Relaxed structures from a DFT study of these cases:
- an O vacancy with added NH near the interface of amorphous Al2O3 on amorphous InGaZnO4
- an O vacancy near the interface of amorphous Al2O3 on amorphous InGaZnO4

They can include metastable forms and reference structures, such as a clean host or a free molecule. Learned potentials proposed many of the starting structures, and made any amorphous part.

A periodic cell (Al52Ga20HIn20NO157Zn20, charge +2), relaxed in r2SCAN:
271
Lattice="11 0 0 0 11 0 0 0 25.6374" pbc="T T T"
O 7.534 9.457 0.227
Ga 8.307 3.703 0.311
O 0.284 9.883 0.257
In 2.533 3.864 0.469
Zn 6.935 0.241 0.661
Zn 3.553 0.489 0.69
O 5.696 7.161 0.703
Ga 5.776 5.272 1.006
In 9.384 9.069 1.008
O 5.873 3.196 1.139
In 3.562 7.463 1.084
O 8.943 5.283 1.151
In 10.93 6.105 1.175
O 1.381 7.669 1.16
O 3.882 5.255 1.391
O 9.077 2.606 1.619
Zn 10.975 2.872 1.628
O 3.128 2.164 1.686
O 3.325 9.78 1.654
O 0.42 0.95 1.753
Zn 1.438 9.577 1.86
O 0.94 4.435 2.169
O 5.821 0.29 2.377
O 8.78 10.599 2.423
O 9.558 7.573 2.53
Ga 5.791 2.132 2.562
O 6.317 5.408 2.874
Zn 8.443 5.811 2.989
Ga 10.351 0.273 3.061
O 4.165 7.529 3.112
Zn 4.347 4.759 3.274
Ga 2.85 2.01 3.478
Zn 8.86 2.848 3.509
O 0.375 9.71 3.535
In 4.244 9.769 3.53
O 0.848 6.657 3.746
O 7.142 2.113 3.845
O 4.609 2.815 3.878
Ga 0.922 4.791 4.045
Ga 10.609 7.999 3.994
In 7.309 10.789 4.022
O 9.748 4.48 4.094
Zn 2.66 7.082 4.249
In 5.988 7.08 4.227
O 2.992 0.382 4.288
O 6.052 9.15 4.293
O 1.562 2.959 4.356
O 10.064 1.367 4.537
O 2.992 5.176 4.561
O 7.949 6.588 4.949
Zn 1.592 10.224 5.045
O 2.888 8.803 5.098
Ga 5.804 2.344 5.392
O 8.656 9.905 5.392
Zn 0.266 2.59 5.726
O 6.402 0.661 5.79
O 10.508 8.028 5.811
O 7.006 3.76 5.899
In 8.959 4.809 5.99
O 0.721 4.881 6.059
O 4.996 6.815 6.087
In 9.674 0.355 6.416
In 2.789 4.106 6.367
O 4.286 2.466 6.55
In 8.494 8.065 6.481
O 0.702 10.71 6.69
Zn 0.329 6.595 6.828
In 3.835 8.316 6.896
Zn 2.947 0.987 7.003
O 9.713 2.866 6.969
O 1.599 2.478 7.189
N 6.93 4.21 7.318
O 4.123 10.396 7.287
Zn 5.552 5.697 7.498
O 9.299 6.215 7.499
O 1.726 7.751 7.638
In 6.354 10.792 7.638
H 6.216 3.594 7.696
O 7.021 8.754 7.785
O 3.969 4.578 8.039
Ga 0.81 9.372 7.973
O 8.437 0.447 8.072
In 8.123 2.533 8.518
O 6.075 1.899 8.643
Ga 4.379 2.767 8.589
O 10.146 9.143 8.746
In 0.223 3.176 8.752
O 4.255 8.297 8.987
O 3.377 1.198 9.073
Zn 8.387 5.598 9.178
Ga 3.889 10.21 9.219
O 6.17 6.015 9.348
O 10.927 1.216 9.424
O 1.995 9.833 9.361
O 9.313 3.911 9.584
Zn 2.308 7.587 9.587
In 6.361 8.189 9.727
O 5.727 10.389 9.741
Zn 1.655 0.659 9.997
O 1.656 3.975 9.986
In 9.43 10.955 10.013
Ga 10.04 7.978 10.244
O 8.35 7.189 10.318
O 4.533 3.452 10.394
Ga 4.804 5.293 10.442
O 0.534 6.964 10.387
Zn 6.128 1.237 10.545
O 8.094 1.509 10.535
O 3.326 6.441 10.73
Ga 2.846 3.081 11.191
O 9.806 9.441 11.388
O 2.153 1.46 11.638
In 1.154 5.363 11.638
In 9.153 2.827 11.792
O 3.42 9.369 11.801
O 5.94 8.518 11.949
Ga 4.27 7.537 11.992
O 5.498 5.959 12.078
Zn 7.601 6.345 12.087
O 5.23 1.224 12.207
O 10.931 3.694 12.249
O 8.117 4.558 12.386
O 2.827 4.317 12.516
Zn 4.982 10.345 12.463
O 10.115 1.053 12.733
Ga 0.938 1.277 13.006
Ga 9.832 9.021 13.195
O 8.341 7.81 13.27
Ga 2.3 9.117 13.296
O 0.56 8.295 13.432
Zn 4.339 4.923 13.472
O 3.269 7.361 13.491
Ga 5.93 2.045 13.665
O 7.793 2.191 13.695
O 0.521 5.648 13.651
Ga 6.722 8.476 13.809
O 1.569 10.772 13.852
O 5.872 3.846 13.994
Al 0.053 4.008 14.071
Al 7.74 4.081 14.051
O 6.248 10.223 14.067
O 0.991 2.52 14.31
Al 0.634 7.013 14.68
O 9.524 9.976 14.702
In 9.312 1.095 14.798
O 9.421 3.781 14.834
O 7.479 5.614 15.017
O 3.156 9.266 15.066
O 5.741 7.634 15.218
O 5.311 1.473 15.348
O 4.141 5.724 15.343
Al 3.66 7.538 15.321
Al 1.982 10.473 15.597
O 1.993 6.798 15.731
O 10.226 7.274 15.681
Al 6.175 10.96 15.679
O 3.081 3.429 15.807
Al 5.843 5.723 15.826
O 0.668 4.282 16.047
Al 1.42 2.535 16.063
Al 2.457 5.072 16.078
Al 8.648 6.526 16.056
O 7.81 0.359 16.213
Al 9.86 9.01 16.211
O 2.277 1.019 16.288
O 0.549 9.676 16.344
Al 4.605 2.788 16.393
O 8.178 8.274 16.354
O 10.549 1.886 16.466
Al 9.822 3.584 16.665
O 5.763 4.122 16.749
O 5.541 9.771 16.799
Al 6.519 8.241 16.94
O 8.085 2.825 17.245
O 8.931 5.158 17.183
O 3.963 7.688 17.291
O 6.656 6.41 17.362
Al 7.286 4.337 17.618
O 2.777 10.205 17.715
Al 7.897 1.171 17.779
O 2.523 5.226 17.848
O 4.32 1.967 17.916
Al 4.215 9.326 17.865
O 1.552 2.592 18.047
Al 1.049 9.613 18.047
Al 2.665 1.083 18.128
Al 2.737 6.892 18.33
O 10.159 9.109 18.419
O 10.333 3.526 18.489
Al 10.895 1.795 18.627
Al 1.164 4.313 18.639
O 1.381 7.979 18.564
O 6.489 0.546 18.652
O 9.328 0.82 18.744
O 6.738 8.513 18.722
O 0.871 0.206 18.823
O 0.131 5.763 18.875
Al 7.208 6.799 19.149
Al 9.466 5.065 19.192
Al 10.704 7.453 19.239
O 7.47 4.765 19.325
O 8.952 6.859 19.309
Al 5.131 1.541 19.465
Al 9.487 10.294 19.614
O 4.562 9.361 19.652
Al 6.39 9.986 19.795
O 3.354 0.926 19.881
O 3.46 6.749 19.942
O 1.881 4.243 20.343
O 0.449 1.912 20.44
O 5.957 6.405 20.362
O 6 2.82 20.458
O 8.01 10.166 20.502
Al 0.978 0.196 20.704
Al 4.845 7.777 20.745
Al 6.166 4.637 20.78
O 5.58 0.372 20.885
O 9.773 4.725 20.921
O 2.096 9.771 20.859
Al 3.772 10.515 20.934
O 0.111 7.497 20.977
O 10.463 10.327 21.047
Al 2.951 5.48 21.053
Al 1.295 2.997 21.47
O 6.197 8.791 21.486
O 4.381 4.589 21.651
Al 6.603 1.67 21.817
Al 0.048 5.798 21.783
Al 1.675 8.17 21.758
O 3.609 8.192 22.027
O 1.808 6.269 22.149
Al 7.606 9.616 22.131
O 8.278 2.335 22.254
O 7.209 4.848 22.292
Al 8.9 4.183 22.375
O 0.99 0.459 22.532
O 2.683 2.456 22.514
O 0.398 3.947 22.627
Al 10.619 10.218 22.849
O 3.871 10.928 22.756
Al 4.139 3.372 22.915
O 6.998 0.096 23.021
O 9.072 9.07 22.993
O 5.61 2.399 23.13
O 9.789 5.93 23.083
Al 2.466 0.841 23.304
O 0.777 8.84 23.28
Al 4.135 7.873 23.648
Al 6.604 5.748 23.69
O 5.04 6.416 23.694
Al 5.352 10.797 23.733
Al 9.282 7.45 23.754
Al 8.708 1.693 23.866
O 10.009 0.51 24.203
O 9.322 3.519 24.234
O 7.587 7.156 24.207
Al 0.102 3.921 24.324
O 5.329 9.101 24.273
O 4.059 3.466 24.696
O 2.823 7.995 24.797
O 2.158 0.511 24.975
Al 5.708 2.6 25.002
Al 1.037 8.359 25.012
O 6.733 4.601 25.084
O 5.192 0.779 25.233
O 7.505 1.927 25.176
O 0.996 5.135 25.216
O 10.267 7.632 25.233
Al 6.531 8.19 25.202
O 0.62 2.565 25.351
Al 0.449 0.716 25.499

A periodic cell (Al52Ga20HIn20NO157Zn20, charge +3, net moment 1 μB), relaxed in r2SCAN:
271
Lattice="11 0 0 0 11 0 0 0 25.6374" pbc="T T T"
O 7.537 9.463 0.225
Ga 8.306 3.698 0.306
O 0.281 9.884 0.254
In 2.531 3.864 0.474
Zn 6.941 0.246 0.673
Zn 3.552 0.487 0.694
O 5.692 7.159 0.703
Ga 5.773 5.269 1.009
In 9.383 9.07 1.013
O 5.87 3.197 1.139
O 8.947 5.277 1.143
In 3.558 7.461 1.087
In 10.931 6.104 1.18
O 1.379 7.671 1.161
O 3.88 5.255 1.393
O 9.073 2.6 1.616
Zn 10.97 2.872 1.625
O 3.126 2.162 1.689
O 3.32 9.778 1.655
O 0.419 0.95 1.754
Zn 1.434 9.579 1.863
O 0.943 4.428 2.167
O 5.816 0.294 2.381
O 8.77 10.608 2.418
O 9.546 7.572 2.53
Ga 5.777 2.137 2.563
O 6.317 5.408 2.875
Zn 8.437 5.807 2.98
Ga 10.343 0.276 3.058
O 4.16 7.524 3.114
Zn 4.336 4.766 3.276
Ga 2.838 2.01 3.479
Zn 8.847 2.85 3.503
O 0.363 9.71 3.533
In 4.234 9.766 3.532
O 0.833 6.654 3.74
O 7.129 2.125 3.849
O 4.597 2.82 3.88
Ga 0.91 4.788 4.043
Ga 10.596 7.999 3.995
In 7.299 10.788 4.016
O 9.745 4.476 4.085
Zn 2.646 7.083 4.242
In 5.989 7.082 4.224
O 2.987 0.384 4.295
O 6.04 9.152 4.302
O 1.556 2.958 4.367
O 10.054 1.362 4.543
O 2.98 5.179 4.563
O 7.949 6.58 4.952
Zn 1.583 10.221 5.038
O 2.878 8.801 5.095
Ga 5.79 2.34 5.385
O 8.644 9.884 5.374
Zn 0.253 2.576 5.731
O 6.412 0.669 5.792
O 10.507 8.032 5.814
O 6.989 3.777 5.909
In 8.986 4.817 5.988
O 0.701 4.883 6.059
O 4.997 6.816 6.087
In 9.669 0.319 6.399
In 2.775 4.1 6.358
In 8.487 8.054 6.48
O 4.28 2.464 6.55
O 0.703 10.711 6.69
Zn 0.336 6.602 6.826
In 3.833 8.319 6.888
Zn 2.938 0.984 6.995
O 9.702 2.892 6.974
O 1.589 2.479 7.195
N 6.91 4.213 7.298
O 4.122 10.396 7.283
Zn 5.526 5.706 7.506
O 9.296 6.218 7.506
O 1.731 7.752 7.638
In 6.352 10.785 7.63
H 6.214 3.584 7.692
O 7.021 8.752 7.787
O 3.959 4.576 8.033
Ga 0.814 9.37 7.969
O 8.442 0.437 8.058
In 8.135 2.515 8.519
O 6.085 1.91 8.635
Ga 4.377 2.764 8.58
O 10.149 9.139 8.743
In 0.218 3.187 8.752
O 4.254 8.296 8.987
O 3.377 1.2 9.072
Zn 8.385 5.596 9.178
Ga 3.886 10.212 9.213
O 6.166 6.01 9.342
O 10.917 1.232 9.439
O 1.995 9.838 9.36
O 9.296 3.904 9.595
Zn 2.315 7.594 9.585
In 6.361 8.191 9.725
O 5.724 10.393 9.733
Zn 1.649 0.665 9.989
O 1.645 3.97 10.007
In 9.434 10.939 9.993
Ga 10.042 7.972 10.24
O 8.349 7.186 10.32
O 4.535 3.449 10.387
Ga 4.804 5.289 10.442
O 0.543 6.968 10.387
Zn 6.123 1.233 10.537
O 8.092 1.486 10.532
O 3.323 6.436 10.736
Ga 2.857 3.072 11.189
O 9.808 9.438 11.382
O 2.148 1.459 11.637
In 1.193 5.388 11.641
In 9.139 2.804 11.791
O 3.425 9.367 11.804
O 5.945 8.516 11.947
Ga 4.275 7.54 11.991
O 5.505 5.956 12.074
Zn 7.601 6.35 12.083
O 5.233 1.226 12.203
O 10.887 3.747 12.258
O 8.134 4.564 12.392
O 2.837 4.306 12.518
Zn 4.986 10.347 12.461
O 10.13 1.069 12.738
Ga 0.954 1.262 13.017
Ga 9.835 9.014 13.184
O 8.344 7.804 13.274
Ga 2.306 9.117 13.297
O 0.567 8.297 13.429
Zn 4.346 4.925 13.473
O 3.275 7.354 13.491
Ga 5.938 2.044 13.658
O 7.803 2.196 13.689
O 0.555 5.651 13.655
Ga 6.727 8.479 13.809
O 1.576 10.767 13.865
O 5.884 3.849 13.982
Al 0.055 4.026 14.091
Al 7.747 4.083 14.06
O 6.253 10.225 14.066
O 0.994 2.535 14.295
Al 0.648 7.021 14.68
O 9.524 9.977 14.687
In 9.318 1.094 14.797
O 9.422 3.796 14.843
O 7.481 5.614 15.024
O 3.165 9.264 15.065
O 5.747 7.636 15.222
O 5.32 1.479 15.343
O 4.147 5.724 15.344
Al 3.671 7.539 15.32
Al 1.992 10.466 15.61
O 2.001 6.805 15.74
O 10.234 7.274 15.676
Al 6.181 10.964 15.677
O 3.083 3.432 15.807
Al 5.847 5.731 15.832
O 0.671 4.287 16.042
Al 1.423 2.538 16.055
Al 2.463 5.075 16.076
Al 8.657 6.526 16.052
O 7.817 0.365 16.212
Al 9.861 9.012 16.187
O 2.277 1.023 16.283
O 0.545 9.677 16.345
Al 4.61 2.791 16.389
O 8.187 8.273 16.356
O 10.554 1.894 16.459
Al 9.82 3.588 16.67
O 5.768 4.124 16.747
O 5.55 9.776 16.801
Al 6.527 8.246 16.943
O 8.092 2.834 17.25
O 8.943 5.17 17.195
O 3.972 7.691 17.29
O 6.661 6.412 17.371
Al 7.289 4.348 17.618
O 2.773 10.201 17.701
Al 7.902 1.178 17.778
O 2.513 5.231 17.848
O 4.323 1.966 17.908
Al 4.219 9.331 17.861
O 1.554 2.591 18.045
Al 1.044 9.613 18.048
Al 2.669 1.084 18.122
Al 2.742 6.898 18.32
O 10.161 9.108 18.435
O 10.342 3.533 18.492
Al 10.901 1.795 18.63
Al 1.172 4.303 18.643
O 1.375 7.974 18.562
O 6.497 0.552 18.653
O 9.334 0.824 18.744
O 6.753 8.517 18.725
O 0.876 0.206 18.825
O 0.136 5.757 18.933
Al 9.455 5.05 19.216
Al 7.209 6.803 19.154
Al 10.697 7.46 19.221
O 7.477 4.768 19.33
O 8.959 6.856 19.335
Al 5.134 1.546 19.457
O 4.566 9.365 19.649
Al 9.487 10.3 19.618
Al 6.396 9.991 19.795
O 3.355 0.93 19.873
O 3.465 6.755 19.932
O 1.891 4.233 20.34
O 0.449 1.91 20.445
O 5.956 6.406 20.362
O 5.994 2.825 20.455
O 8.014 10.178 20.511
Al 0.984 0.193 20.705
Al 4.848 7.783 20.745
Al 6.157 4.638 20.782
O 5.578 0.376 20.882
O 9.761 4.693 20.943
O 2.11 9.774 20.858
Al 3.786 10.53 20.931
Al 2.961 5.476 21.027
O 0.122 7.486 20.978
O 10.478 10.301 21.045
Al 1.311 2.988 21.473
O 6.198 8.796 21.483
O 4.374 4.59 21.65
Al 6.592 1.669 21.815
Al 0.035 5.745 21.811
Al 1.704 8.202 21.777
O 3.611 8.18 22.034
O 1.79 6.29 22.098
Al 7.605 9.616 22.137
O 8.265 2.326 22.248
O 7.191 4.848 22.296
Al 8.859 4.158 22.385
O 0.993 0.456 22.53
O 2.693 2.442 22.509
O 0.452 3.979 22.631
O 3.876 10.921 22.757
Al 4.138 3.372 22.92
Al 10.618 10.219 22.855
O 7 0.096 23.026
O 9.075 9.063 22.987
O 5.607 2.399 23.131
O 9.782 5.933 23.086
Al 2.47 0.833 23.307
O 0.781 8.839 23.276
Al 6.595 5.749 23.698
O 5.027 6.405 23.693
Al 4.141 7.871 23.658
Al 5.353 10.796 23.743
Al 9.273 7.449 23.766
Al 8.694 1.674 23.86
O 10.006 0.503 24.194
O 9.323 3.513 24.209
O 7.577 7.158 24.21
Al 0.102 3.919 24.323
O 5.331 9.098 24.277
O 4.055 3.465 24.697
O 2.817 7.989 24.793
O 2.158 0.508 24.976
Al 5.704 2.6 25.005
Al 1.034 8.358 25.018
O 6.734 4.6 25.085
O 5.192 0.78 25.238
O 7.504 1.93 25.175
O 0.994 5.136 25.215
O 10.266 7.634 25.234
Al 6.532 8.194 25.214
O 0.613 2.561 25.345
Al 0.448 0.715 25.501

A periodic cell (Al52Ga20HIn20NO157Zn20, charge +3, net moment 1 μB), relaxed in r2SCAN:
271
Lattice="11 0 0 0 11 0 0 0 25.6374" pbc="T T T"
O 7.6 9.464 0.219
O 0.304 9.902 0.232
Ga 8.288 3.66 0.338
In 2.577 3.929 0.525
Zn 6.936 0.232 0.618
Zn 3.552 0.53 0.691
O 5.72 7.171 0.664
O 9.03 5.237 1.027
In 9.448 9.044 1.004
Ga 5.714 5.283 1.076
In 10.989 6.109 1.14
In 3.613 7.5 1.093
O 1.425 7.702 1.129
O 5.909 3.165 1.215
O 3.865 5.361 1.363
Zn 10.922 2.884 1.648
O 3.368 9.809 1.63
O 0.43 0.968 1.734
O 3.112 2.18 1.672
O 9.021 2.584 1.694
Zn 1.491 9.619 1.827
O 0.946 4.428 2.149
O 5.891 0.228 2.343
O 9.654 7.486 2.473
O 8.868 10.498 2.469
Ga 5.803 2.061 2.619
O 6.425 5.546 2.846
Zn 8.451 5.755 2.852
Ga 10.418 0.283 3.067
O 4.374 7.713 3.111
Ga 2.83 2.024 3.466
O 0.414 9.694 3.469
Zn 8.809 2.778 3.611
In 4.234 9.872 3.552
O 1.057 6.68 3.657
O 4.597 2.678 3.903
Zn 4.954 4.714 3.883
Ga 10.745 7.933 3.905
O 7.096 1.937 4.002
Ga 1.303 4.837 3.954
In 7.421 10.797 3.955
O 9.356 4.52 4.164
Zn 2.883 7.087 4.214
O 2.912 0.385 4.252
O 1.554 2.969 4.346
In 6.06 7.338 4.348
O 10.051 1.357 4.503
O 3.181 5.162 4.513
O 5.969 9.481 4.657
O 7.98 6.942 4.959
Zn 1.566 10.161 5.027
O 2.911 8.801 5.075
Ga 5.713 2.533 5.533
O 6.131 4.339 5.48
O 10.653 8.17 5.702
O 8.416 10.135 5.713
Zn 0.223 2.943 5.766
O 0.854 4.947 5.879
In 8.349 5.017 5.871
O 5.007 6.82 6.109
In 2.821 4.197 6.412
In 9.779 0.518 6.501
O 6.684 1.402 6.572
O 4.129 2.472 6.613
In 8.753 8.161 6.609
Zn 0.342 6.585 6.736
O 0.835 10.793 6.707
In 3.829 8.293 6.895
Zn 2.799 1.013 6.993
O 9.852 2.569 7.069
O 4.251 10.409 7.132
In 6.577 10.472 7.236
O 1.588 2.659 7.299
Zn 5.701 5.459 7.371
O 9.484 6.288 7.419
O 1.754 7.737 7.586
N 7.462 4.432 7.652
O 7.064 8.549 7.741
H 6.048 1.739 7.906
Ga 0.85 9.363 7.905
O 3.979 4.665 8.093
O 8.464 0.369 8.171
In 8.103 2.528 8.391
O 10.146 9.063 8.575
Ga 4.215 2.861 8.655
O 5.957 2.179 8.821
In 0.228 3.088 8.867
O 3.352 1.174 9.035
Zn 8.433 5.551 9
O 4.231 8.382 8.993
Ga 4.006 10.307 9.024
O 5.997 6.127 9.302
O 2.047 9.829 9.28
O 5.84 10.407 9.547
O 0.013 1.146 9.597
O 9.366 3.85 9.638
Zn 2.32 7.755 9.582
In 6.32 8.19 9.673
In 9.405 10.963 9.992
Zn 1.742 0.551 10.109
Ga 10.008 7.933 10.096
O 1.546 3.996 10.196
O 8.354 7.096 10.222
Ga 4.699 5.343 10.323
O 0.561 7.055 10.365
Zn 6.147 1.099 10.521
O 8.048 1.496 10.521
O 4.364 3.519 10.461
O 3.229 6.49 10.748
Ga 2.77 3.109 11.345
O 9.788 9.397 11.278
In 1.356 5.589 11.631
O 2.241 1.415 11.73
In 9.005 2.902 11.656
O 5.905 8.553 11.926
O 3.365 9.36 11.862
O 5.45 5.969 12.017
Zn 7.538 6.327 11.957
Ga 4.261 7.561 11.978
O 5.226 1.206 12.184
O 10.875 3.33 12.365
O 8.16 4.613 12.433
Zn 4.909 10.356 12.493
O 10.155 1.139 12.735
O 2.75 4.339 12.687
Ga 0.995 1.217 13.049
Ga 9.794 8.922 13.056
O 8.293 7.773 13.199
Ga 2.251 9.058 13.323
Zn 4.385 4.948 13.429
O 0.526 8.191 13.363
O 0.338 5.53 13.492
O 3.252 7.299 13.473
Ga 5.92 2.037 13.635
O 7.78 2.181 13.648
Ga 6.69 8.462 13.758
O 1.485 10.682 13.907
O 5.877 3.84 13.99
Al 0.05 3.904 14.131
Al 7.743 4.063 14.058
O 6.219 10.201 14.071
O 1.016 2.435 14.369
O 9.511 9.979 14.518
Al 0.571 6.872 14.571
In 9.295 1.126 14.785
O 9.403 3.682 14.875
O 7.489 5.567 15.051
O 3.098 9.195 15.086
O 5.76 7.609 15.212
O 5.333 1.469 15.339
Al 3.623 7.479 15.302
O 4.144 5.694 15.362
O 1.939 6.702 15.621
O 10.185 7.219 15.574
Al 1.942 10.406 15.65
Al 6.177 10.947 15.672
O 3.085 3.385 15.839
Al 5.848 5.708 15.83
O 0.659 4.255 15.992
Al 9.838 8.983 15.962
Al 1.438 2.491 16.1
Al 2.462 5.025 16.057
Al 8.627 6.5 16.08
O 7.83 0.334 16.2
O 2.271 0.963 16.306
O 8.212 8.285 16.346
Al 4.623 2.766 16.397
O 0.448 9.655 16.375
O 10.553 1.856 16.519
Al 9.812 3.549 16.694
O 5.765 4.113 16.776
O 5.534 9.755 16.798
Al 6.544 8.246 16.925
O 8.963 5.146 17.214
O 8.093 2.804 17.271
O 3.935 7.649 17.263
O 6.709 6.411 17.355
Al 7.296 4.321 17.628
O 2.722 10.128 17.702
Al 7.915 1.138 17.78
O 2.464 5.212 17.831
Al 4.192 9.291 17.842
O 4.323 1.918 17.902
O 1.562 2.569 18.049
Al 2.658 1.034 18.132
Al 0.973 9.571 18.084
Al 2.736 6.863 18.318
O 10.355 3.518 18.504
O 1.355 7.911 18.539
Al 10.897 1.765 18.616
O 10.207 9.082 18.623
O 6.503 0.524 18.651
Al 1.173 4.265 18.68
O 6.772 8.503 18.715
O 0.883 0.193 18.835
O 9.332 0.8 18.77
O 0.15 5.713 19.072
Al 7.221 6.79 19.154
Al 10.697 7.425 19.228
O 7.483 4.743 19.338
Al 9.451 5.006 19.258
O 8.971 6.817 19.375
Al 5.136 1.524 19.451
O 4.564 9.338 19.633
Al 9.483 10.299 19.681
Al 6.399 9.968 19.791
O 3.352 0.907 19.872
O 3.481 6.729 19.913
O 1.936 4.18 20.343
O 5.96 6.386 20.348
O 0.453 1.908 20.445
O 5.978 2.809 20.456
O 8 10.173 20.539
Al 0.987 0.196 20.715
Al 4.856 7.761 20.739
Al 6.149 4.623 20.792
O 5.57 0.354 20.875
O 2.115 9.772 20.857
Al 3.8 10.518 20.927
O 9.731 4.614 20.984
Al 2.975 5.45 20.992
O 0.14 7.486 21.028
O 10.48 10.316 21.097
Al 1.347 2.947 21.488
O 6.196 8.774 21.473
O 4.37 4.586 21.66
Al 6.575 1.645 21.819
Al 0.007 5.635 21.839
Al 1.75 8.262 21.824
O 1.731 6.323 21.987
O 3.618 8.156 22.034
O 8.245 2.288 22.233
Al 7.594 9.595 22.157
O 7.165 4.827 22.316
Al 8.796 4.093 22.4
O 1.013 0.478 22.532
O 2.735 2.425 22.511
O 0.533 3.988 22.642
O 3.881 10.893 22.758
Al 4.155 3.372 22.945
Al 10.622 10.238 22.889
O 6.994 0.084 23.027
O 9.079 9.041 22.988
O 5.616 2.39 23.142
O 9.797 5.918 23.098
Al 2.493 0.83 23.314
O 0.808 8.869 23.278
Al 6.59 5.725 23.741
O 5.034 6.395 23.65
Al 4.188 7.878 23.66
Al 9.286 7.431 23.774
Al 5.355 10.804 23.752
Al 8.697 1.665 23.852
O 10.003 0.495 24.184
O 9.32 3.489 24.159
O 7.596 7.13 24.218
Al 0.1 3.921 24.329
O 5.386 9.1 24.26
O 4.069 3.465 24.718
O 2.855 8.027 24.768
O 2.162 0.533 24.975
Al 5.717 2.632 25.041
Al 1.079 8.382 25.017
O 6.692 4.559 25.117
O 5.2 0.791 25.237
O 7.52 1.924 25.177
O 1.033 5.135 25.184
O 10.312 7.64 25.209
Al 6.582 8.202 25.215
O 0.553 2.567 25.357
Al 0.456 0.74 25.506
